Relaxed structures: P6/mmm TaB2(0001) on Pnma BeAl2O4(100)

6 cells of TaB2(0001) on 2 of BeAl2O4(100), with [1-100] along [010]; the film is strained by +2.3% and −4.5% in the plane and +1.1% along its normal. The learned potential PET-MAD placed the film on the substrate, for up to three pairs of terminations. DFT then relaxed up to 6 Å on each side of the interface, with the rest of the substrate held and the rest of the film rigid, and the same atoms of each slab alone.

The interface (32 Al, 48 B, 16 Be, 64 O and 24 Ta atoms), relaxed in r2SCAN+rVV10:
184
Lattice="0 5.4603 0 -8.8292 0 0 0 0 44.8" pbc="T T F"
O -5.521 0.085 6.851
O -1.106 0.085 6.851
O -5.522 2.645 6.852
O -1.108 2.645 6.852
Al -6.339 4.096 6.867
Al -1.924 4.096 6.867
Be -6.275 1.365 7.422
Be -1.861 1.365 7.422
O -7.775 1.364 7.688
O -3.361 1.364 7.688
O -7.763 4.095 7.789
O -3.348 4.095 7.789
Al -8.785 0.066 8.399
Al -4.371 0.066 8.399
Al -8.785 2.663 8.398
Al -4.37 2.663 8.398
O -5.514 1.365 9.057
O -1.099 1.365 9.057
O -5.372 4.095 9.207
O -0.958 4.095 9.207
Be -6.912 4.094 9.431
Be -2.497 4.094 9.431
O -7.696 2.83 9.987
O -3.281 2.83 9.987
O -7.696 5.359 9.987
O -3.281 5.359 9.987
Al -6.632 1.364 10.536
Al -2.217 1.364 10.536
Al -4.44 4.095 10.979
Al -0.026 4.095 10.979
O -5.489 0.083 11.574
O -1.075 0.083 11.574
O -5.489 2.647 11.574
O -1.075 2.647 11.574
Be -4.706 1.365 12.235
Be -0.291 1.365 12.235
O -7.562 1.365 12.259
O -3.148 1.365 12.259
O -7.763 4.095 12.477
O -3.348 4.095 12.477
Al -6.622 0 13.106
Al -2.207 0 13.106
Al -6.622 2.73 13.106
Al -2.207 2.73 13.106
O -5.481 1.365 13.735
O -1.067 1.365 13.735
Be -8.538 4.095 13.977
O -5.681 4.095 13.953
Be -4.123 4.095 13.977
O -1.267 4.095 13.953
O -7.755 2.813 14.638
O -3.34 2.813 14.638
O -7.755 5.377 14.638
O -3.34 5.377 14.638
Al -8.807 1.365 15.239
Al -4.392 1.365 15.239
Al -6.6 4.095 15.662
Al -2.185 4.095 15.662
O -5.547 0.083 16.263
O -1.133 0.083 16.263
O -5.547 2.647 16.263
O -1.133 2.647 16.263
O -7.889 1.365 16.947
Be -6.331 1.365 16.924
O -3.474 1.365 16.947
Be -1.916 1.365 16.924
O -7.688 4.095 17.165
O -3.274 4.095 17.165
Al -4.415 0 17.795
Al 0 0 17.795
Al -4.415 2.73 17.795
Al 0 2.73 17.795
O -5.555 1.365 18.424
O -1.141 1.365 18.424
O -5.355 4.095 18.642
O -0.941 4.095 18.642
Be -6.913 4.095 18.666
Be -2.499 4.095 18.666
O -7.697 2.813 19.327
O -3.282 2.813 19.327
O -7.697 5.377 19.327
O -3.282 5.377 19.327
Al -6.646 1.368 19.925
Al -2.231 1.362 19.925
Al -4.431 4.1 20.363
Al -0.016 4.091 20.363
O -5.493 0.097 20.905
O -1.07 0.076 20.931
O -1.078 2.633 20.905
O -5.485 2.654 20.931
Be -4.708 1.363 21.532
Be -0.293 1.368 21.532
O -3.154 1.349 21.671
O -7.568 1.382 21.671
O -7.753 4.112 21.907
O -3.338 4.079 21.907
Al -2.193 2.749 22.474
Al -6.557 2.803 22.511
Al -6.608 5.442 22.475
Al -2.142 5.388 22.512
O -5.515 1.356 23.033
O -1.1 1.374 23.033
O -1.191 4.015 23.252
O -5.606 4.175 23.253
Be -8.506 4.099 23.478
Be -4.091 4.092 23.478
O -7.639 2.797 24.073
O -3.224 5.394 24.073
O -3.5 2.773 24.163
O -7.915 5.418 24.162
Al -4.367 1.246 24.329
Al -8.781 1.484 24.329
Ta -7.111 2.762 26.365
Ta -4.126 2.776 26.443
Ta -8.54 5.416 26.443
Ta -2.696 5.429 26.364
Ta -5.636 0.01 26.52
Ta -1.221 2.721 26.52
B -7.105 0.929 27.989
B -4.15 0.923 27.995
B -1.216 0.903 27.988
B -8.565 1.808 27.995
B -5.63 1.829 27.988
B -2.69 1.802 27.989
B -8.572 3.633 28.01
B -5.628 3.631 28.004
B -2.689 3.68 28.019
B -7.104 4.511 28.019
B -4.157 4.558 28.01
B -1.214 4.561 28.004
Ta -8.574 0.004 29.69
Ta -5.631 0.006 29.671
Ta -2.688 0.011 29.69
Ta -7.102 2.721 29.69
Ta -4.159 2.727 29.69
Ta -1.216 2.725 29.671
B -7.101 0.911 31.346
B -4.158 0.911 31.346
B -1.215 0.911 31.346
B -8.573 1.821 31.346
B -5.63 1.821 31.346
B -2.687 1.821 31.346
B -8.573 3.641 31.346
B -5.63 3.641 31.346
B -2.687 3.641 31.346
B -7.101 4.551 31.346
B -4.158 4.551 31.346
B -1.215 4.551 31.346
Ta -8.573 0 33.021
Ta -5.63 0 33.021
Ta -2.687 0 33.021
Ta -7.101 2.731 33.021
Ta -4.158 2.731 33.021
Ta -1.215 2.731 33.021
B -7.103 0.912 34.68
B -4.159 0.912 34.68
B -1.216 0.912 34.68
B -8.574 1.818 34.68
B -5.631 1.818 34.68
B -2.688 1.818 34.68
B -8.574 3.643 34.68
B -5.631 3.643 34.68
B -2.688 3.643 34.68
B -7.103 4.548 34.68
B -4.16 4.548 34.68
B -1.216 4.548 34.68
Ta -7.101 2.727 36.338
Ta -4.158 2.727 36.338
Ta -1.215 2.727 36.338
Ta -8.572 5.457 36.338
Ta -5.629 5.457 36.338
Ta -2.686 5.457 36.338
B -7.101 0.911 37.986
B -4.157 0.911 37.986
B -1.214 0.911 37.986
B -8.571 1.813 37.985
B -5.628 1.813 37.985
B -2.685 1.813 37.985
B -8.572 3.641 37.986
B -5.629 3.641 37.986
B -2.686 3.641 37.986
B -7.1 4.543 37.985
B -4.157 4.543 37.985
B -1.213 4.543 37.985

The strained slab of P6/mmm TaB2(0001) alone (48 B and 24 Ta atoms), relaxed in r2SCAN+rVV10:
72
Lattice="0 5.4603 0 -8.8292 0 0 0 0 25.6" pbc="T T F"
Ta -8.528 0.003 7.061
Ta -5.585 0.003 7.061
Ta -2.642 0.003 7.061
Ta -7.056 2.734 7.061
Ta -4.113 2.734 7.061
Ta -1.17 2.733 7.061
B -7.056 0.918 8.592
B -4.113 0.918 8.592
B -1.17 0.918 8.592
B -8.528 1.819 8.592
B -5.585 1.819 8.592
B -2.642 1.819 8.592
B -8.528 3.649 8.592
B -5.585 3.649 8.592
B -2.642 3.649 8.592
B -7.056 4.549 8.592
B -4.113 4.549 8.592
B -1.17 4.549 8.592
Ta -8.528 0.003 10.26
Ta -5.585 0.003 10.261
Ta -2.642 0.003 10.261
Ta -7.056 2.734 10.261
Ta -4.113 2.734 10.261
Ta -1.17 2.734 10.261
B -7.056 0.913 11.934
B -4.113 0.913 11.934
B -1.17 0.913 11.934
B -8.528 1.823 11.934
B -5.585 1.823 11.934
B -2.642 1.823 11.934
B -8.528 3.644 11.934
B -5.585 3.644 11.934
B -2.642 3.644 11.934
B -7.056 4.554 11.934
B -4.113 4.554 11.934
B -1.17 4.554 11.934
Ta -8.528 0.003 13.608
Ta -5.585 0.003 13.608
Ta -2.642 0.003 13.608
Ta -7.056 2.734 13.608
Ta -4.113 2.734 13.608
Ta -1.17 2.734 13.608
B -7.058 0.915 15.267
B -4.114 0.915 15.267
B -1.171 0.915 15.267
B -8.529 1.821 15.267
B -5.586 1.821 15.267
B -2.643 1.821 15.267
B -8.529 3.645 15.267
B -5.586 3.645 15.267
B -2.643 3.645 15.267
B -7.058 4.551 15.267
B -4.114 4.551 15.267
B -1.171 4.551 15.267
Ta -8.527 0 16.925
Ta -5.584 0 16.925
Ta -2.641 0 16.925
Ta -7.056 2.73 16.925
Ta -4.113 2.73 16.925
Ta -1.17 2.73 16.925
B -7.056 0.914 18.573
B -4.112 0.914 18.573
B -1.169 0.914 18.573
B -8.526 1.815 18.572
B -5.583 1.815 18.572
B -2.64 1.815 18.572
B -8.527 3.644 18.573
B -5.584 3.644 18.573
B -2.641 3.644 18.573
B -7.055 4.546 18.572
B -4.112 4.546 18.572
B -1.168 4.546 18.572

The interface (32 Al, 48 B, 16 Be, 64 O and 24 Ta atoms), relaxed in r2SCAN+rVV10:
184
Lattice="0 5.4603 0 -8.8292 0 0 0 0 44.8" pbc="T T F"
O -5.521 0.085 6.789
O -1.106 0.085 6.789
O -5.522 2.645 6.789
O -1.108 2.645 6.789
Al -6.339 4.096 6.804
Al -1.924 4.096 6.804
Be -6.275 1.365 7.36
Be -1.861 1.365 7.36
O -7.775 1.364 7.626
O -3.361 1.364 7.626
O -7.763 4.095 7.726
O -3.348 4.095 7.726
Al -8.785 0.066 8.336
Al -4.371 0.066 8.336
Al -8.785 2.663 8.336
Al -4.37 2.663 8.336
O -5.514 1.365 8.994
O -1.099 1.365 8.994
O -5.372 4.095 9.145
O -0.958 4.095 9.145
Be -6.912 4.094 9.368
Be -2.497 4.094 9.368
O -7.696 2.83 9.924
O -3.281 2.83 9.924
O -7.696 5.359 9.924
O -3.281 5.359 9.924
Al -6.632 1.364 10.473
Al -2.217 1.364 10.473
Al -4.44 4.095 10.917
Al -0.026 4.095 10.917
O -5.489 0.083 11.511
O -1.075 0.083 11.511
O -5.489 2.647 11.511
O -1.075 2.647 11.511
O -7.562 1.365 12.196
Be -4.706 1.365 12.172
O -3.148 1.365 12.196
Be -0.291 1.365 12.172
O -7.763 4.095 12.414
O -3.348 4.095 12.414
Al -6.622 0 13.043
Al -2.207 0 13.043
Al -6.622 2.73 13.043
Al -2.207 2.73 13.043
O -5.481 1.365 13.673
O -1.067 1.365 13.673
Be -8.538 4.095 13.914
O -5.681 4.095 13.891
Be -4.123 4.095 13.914
O -1.267 4.095 13.891
O -7.755 2.813 14.575
O -3.34 2.813 14.575
O -7.755 5.377 14.575
O -3.34 5.377 14.575
Al -8.807 1.365 15.176
Al -4.392 1.365 15.176
Al -6.6 4.095 15.599
Al -2.185 4.095 15.599
O -5.547 0.083 16.2
O -1.133 0.083 16.2
O -5.547 2.647 16.2
O -1.133 2.647 16.2
O -7.889 1.365 16.885
Be -6.331 1.365 16.861
O -3.474 1.365 16.885
Be -1.916 1.365 16.861
O -7.688 4.095 17.103
O -3.274 4.095 17.103
Al -4.415 0 17.732
Al 0 0 17.732
Al -4.415 2.73 17.732
Al 0 2.73 17.732
O -5.555 1.365 18.361
O -1.141 1.365 18.361
Be -6.913 4.095 18.603
O -5.355 4.095 18.579
Be -2.499 4.095 18.603
O -0.941 4.095 18.579
O -7.697 2.813 19.264
O -3.282 2.813 19.264
O -7.697 5.377 19.264
O -3.282 5.377 19.264
Al -6.656 1.386 19.853
Al -2.224 1.357 19.876
Al -4.409 4.082 20.282
Al -0.047 4.101 20.322
O -5.453 0.115 20.819
O -1.084 0.088 20.878
O -1.061 2.625 20.889
O -5.515 2.653 20.891
Be -0.303 1.345 21.521
Be -4.692 1.403 21.467
O -7.568 1.337 21.604
O -3.152 1.361 21.564
O -3.352 4.082 21.77
O -7.787 4.165 21.896
Al -6.497 5.392 22.276
Al -6.646 2.748 22.506
Al -2.234 2.751 22.451
Al -2.228 5.393 22.457
O -5.597 1.327 23.074
O -1.129 1.318 23.066
O -5.687 4.116 23.209
O -1.247 4.059 23.187
Be -8.592 4.014 23.426
Be -4.143 4.088 23.37
O -7.841 2.713 23.917
O -3.448 2.751 23.883
O -3.413 5.401 23.888
Al -4.319 1.329 24.291
Al -0.057 1.458 24.427
O -8.163 5.264 24.641
B -8.028 4.889 26.033
B -5.073 1.251 26.432
B -2.142 1.243 26.476
B -3.603 2.143 26.508
B -6.551 2.179 26.482
B -0.676 2.164 26.457
B -6.529 3.96 26.511
B -3.61 3.987 26.504
B -0.699 3.964 26.538
B -5.069 4.887 26.454
B -2.143 4.901 26.484
B -8.024 1.338 26.627
Ta -6.573 0.314 28.071
Ta -0.645 0.316 28.111
Ta -8.019 3.11 28.14
Ta -5.076 3.068 28.139
Ta -2.147 3.075 28.133
Ta -3.607 0.33 28.164
B -5.091 1.246 29.761
B -2.131 1.245 29.769
B -8.021 1.265 29.771
B -3.609 2.146 29.782
B -6.555 2.159 29.766
B -0.664 2.158 29.764
B -6.55 3.99 29.789
B -3.613 3.979 29.786
B -0.668 3.981 29.793
B -8.023 4.891 29.758
B -5.086 4.885 29.771
B -2.134 4.876 29.777
Ta -6.553 0.338 31.448
Ta -3.61 0.338 31.448
Ta -0.667 0.338 31.448
Ta -8.024 3.068 31.448
Ta -5.081 3.068 31.448
Ta -2.138 3.068 31.448
B -8.024 1.248 33.122
B -5.081 1.248 33.122
B -2.138 1.248 33.122
B -6.553 2.158 33.122
B -3.61 2.158 33.122
B -0.667 2.158 33.122
B -6.553 3.978 33.122
B -3.61 3.978 33.122
B -0.667 3.978 33.122
B -8.024 4.888 33.122
B -5.081 4.888 33.122
B -2.138 4.888 33.122
Ta -6.553 0.336 34.804
Ta -3.609 0.336 34.804
Ta -0.666 0.336 34.804
Ta -8.024 3.066 34.804
Ta -5.081 3.066 34.804
Ta -2.138 3.066 34.804
B -8.026 1.248 36.46
B -5.083 1.248 36.46
B -2.14 1.248 36.46
B -6.555 2.155 36.461
B -3.611 2.155 36.461
B -0.668 2.155 36.461
B -6.554 3.978 36.46
B -3.611 3.978 36.46
B -0.668 3.978 36.46
B -8.026 4.885 36.461
B -5.083 4.885 36.461
B -2.14 4.885 36.461
Ta -6.554 0.336 38.027
Ta -3.611 0.336 38.027
Ta -0.668 0.336 38.027
Ta -8.026 3.066 38.027
Ta -5.082 3.066 38.027
Ta -2.139 3.066 38.027

The strained slab of P6/mmm TaB2(0001) alone (48 B and 24 Ta atoms), relaxed in r2SCAN+rVV10:
72
Lattice="0 5.4603 0 -8.8292 0 0 0 0 25.6" pbc="T T F"
B -8.033 1.296 7.029
B -5.09 1.295 7.029
B -2.147 1.296 7.029
B -6.561 2.202 7.029
B -3.618 2.202 7.029
B -0.675 2.202 7.029
B -6.561 4.026 7.029
B -3.618 4.026 7.029
B -0.675 4.026 7.029
B -8.033 4.932 7.029
B -5.09 4.932 7.029
B -2.147 4.932 7.029
Ta -6.561 0.384 8.691
Ta -3.618 0.384 8.691
Ta -0.675 0.384 8.691
Ta -8.033 3.114 8.691
Ta -5.09 3.114 8.691
Ta -2.147 3.114 8.691
B -8.033 1.298 10.324
B -5.09 1.298 10.324
B -2.147 1.298 10.324
B -6.561 2.2 10.324
B -3.618 2.2 10.324
B -0.675 2.2 10.324
B -6.561 4.028 10.324
B -3.618 4.028 10.324
B -0.675 4.028 10.324
B -8.033 4.93 10.324
B -5.09 4.93 10.324
B -2.147 4.93 10.324
Ta -6.561 0.384 11.993
Ta -3.618 0.384 11.993
Ta -0.675 0.384 11.993
Ta -8.033 3.114 11.993
Ta -5.09 3.114 11.993
Ta -2.147 3.114 11.993
B -8.033 1.294 13.667
B -5.09 1.294 13.667
B -2.147 1.294 13.667
B -6.561 2.204 13.667
B -3.618 2.204 13.667
B -0.675 2.204 13.667
B -6.561 4.024 13.667
B -3.618 4.024 13.667
B -0.675 4.024 13.667
B -8.033 4.934 13.667
B -5.09 4.934 13.667
B -2.147 4.934 13.667
Ta -6.561 0.382 15.35
Ta -3.618 0.382 15.35
Ta -0.675 0.382 15.35
Ta -8.033 3.112 15.35
Ta -5.089 3.112 15.35
Ta -2.146 3.112 15.35
B -8.034 1.295 17.006
B -5.091 1.295 17.006
B -2.148 1.295 17.006
B -6.563 2.201 17.006
B -3.62 2.201 17.006
B -0.677 2.201 17.006
B -6.563 4.025 17.006
B -3.62 4.025 17.006
B -0.677 4.025 17.006
B -8.035 4.931 17.006
B -5.092 4.931 17.006
B -2.148 4.931 17.006
Ta -6.563 0.383 18.573
Ta -3.619 0.383 18.573
Ta -0.676 0.383 18.573
Ta -8.034 3.113 18.573
Ta -5.091 3.113 18.573
Ta -2.148 3.113 18.573
